Relaxed structures: MoTeSe on Mo0.75W0.25Te2

In the stack, the two sheets are strained by up to about 3% to share a cell.

The stack (Mo22Se13Te37W3), relaxed in r2SCAN+rVV10:
75
Lattice="12.3087 0 0 -6.1543 10.6596 0 0 0 24.7289" pbc="T T F"
Te 2.051 0.001 7.005
Te 8.205 -0.001 7.005
Te -1.025 1.777 7.005
Te 5.128 1.777 7.003
Te 2.051 3.552 7.005
Te 8.205 3.554 7.005
Te -1.026 5.33 7.003
Te 5.13 5.33 7.005
Te 2.051 7.108 7.005
Te 8.205 7.105 7.005
Te -1.025 8.883 7.005
Te 5.129 8.883 7.003
Mo 6.152 0.003 8.797
Mo 3.082 1.776 8.797
W 9.231 1.778 8.796
Mo -0.001 3.557 8.796
Mo 6.152 3.55 8.798
Mo -3.073 5.33 8.797
W 3.078 5.33 8.797
Mo -0.001 7.104 8.796
Mo 6.152 7.109 8.798
W -3.077 8.882 8.797
Mo 3.079 8.883 8.796
Mo 6.152 10.656 8.796
Te 8.203 0.002 10.59
Te -1.024 1.779 10.582
Te 5.13 1.774 10.595
Te 2.055 3.55 10.588
Te 8.206 3.558 10.591
Te -1.022 5.332 10.593
Te 5.129 5.329 10.594
Te 2.05 7.108 10.593
Te 8.204 7.105 10.593
Te -1.025 8.882 10.594
Te 5.123 8.882 10.59
Te -4.104 10.656 10.586
Se 2.205 0.721 14.273
Se 11.197 1.534 14.276
Se 7.883 2.354 14.265
Se 4.57 3.179 14.264
Se 1.253 3.999 14.27
Se -2.061 4.815 14.266
Se 6.938 5.636 14.263
Se 3.625 6.456 14.264
Se 0.309 7.276 14.263
Se -3.003 8.098 14.264
Se 5.996 8.915 14.27
Se 2.68 9.733 14.267
Se -0.636 10.558 14.263
Mo 0.311 0.17 15.879
Mo 9.304 0.989 15.878
Mo 5.99 1.81 15.876
Mo 2.677 2.632 15.878
Mo -0.638 3.45 15.878
Mo 8.357 4.269 15.877
Mo 5.044 5.09 15.877
Mo 1.73 5.911 15.877
Mo -1.584 6.73 15.876
Mo 7.413 7.549 15.877
Mo 4.098 8.369 15.877
Mo 0.783 9.189 15.876
Mo -2.53 10.01 15.877
Te 2.204 0.717 17.733
Te 11.199 1.537 17.733
Te 7.885 2.357 17.732
Te 4.57 3.177 17.732
Te 1.257 3.997 17.732
Te -2.057 4.816 17.732
Te 6.938 5.636 17.732
Te 3.624 6.457 17.732
Te 0.31 7.276 17.732
Te -3.004 8.096 17.732
Te 5.991 8.917 17.733
Te 2.677 9.736 17.732
Te -0.637 10.556 17.732
